Crystal record: Cr3MnIn2 (P4mm)

Cr3MnIn2 was built from Cr3MnGa2 (P4mm; itself a constructed crystal) by replacing Ga by In.

The geometry is from r2SCAN (our DFT code, 500 eV cutoff) under symmetry constraints. Values from the machine-learned potential MACE-MPA-0 follow a separate relaxation.

Computing times, on virtual CPUs of a shared AMD EPYC server
Method | k-points | One run
r2SCAN (our DFT code) | 12×12×4 | 88 s on 2 CPUs
r2SCAN+SOC (VASP) | 12×12×4 | not given
MACE-MPA-0 | n/a | under 1 s on 1 CPU
One run is the wall time to compute the 6-atom cell from scratch, at fixed geometry with those k-points, plus any analysis of its bands, orbitals and charges, which differs between methods.

r2SCAN tends to overstate a metal's moments. The formation energy's elemental references include antiferromagnetic fcc Mn. Bulk Cr3MnIn2 was computed with parallel spins. At its relaxed geometry under PBEsol, one antiparallel start ends about 25 meV per magnetic atom higher, and no other order was tried. That test may not hold for r2SCAN, which finds much larger moments.

Property | Method and value
Formation energy (eV/atom) | MACE-MPA-0 gives 0.192
Volume per atom (Å³) | MACE-MPA-0 gives 15.53
Bulk modulus (GPa) | MACE-MPA-0 gives 87

Local-orbital PBEsol in the program CP2K has no result, as it didn't converge within the allowed steps. rSCAN in the program VASP has no result, as it relaxes the crystal to another structure.

At 0 K, r2SCAN finds no imaginary vibration at the zone centre. In r2SCAN it is unstable against its elements.

data_Cr3MnIn2
_symmetry_space_group_name_H-M 'P4mm'
_symmetry_Int_Tables_number 99
_cell_length_a 3.23
_cell_length_b 3.23
_cell_length_c 9.732
_cell_angle_alpha 90
_cell_angle_beta 90
_cell_angle_gamma 90
loop_
_atom_site_label
_atom_site_fract_x
_atom_site_fract_y
_atom_site_fract_z
Cr1 0 0 0.0007
Cr2 0 0 0.3632
Cr3 0.5 0.5 0.4955
Mn1 0.5 0.5 0.8642
In1 0 0 0.6816
In2 0.5 0.5 0.1827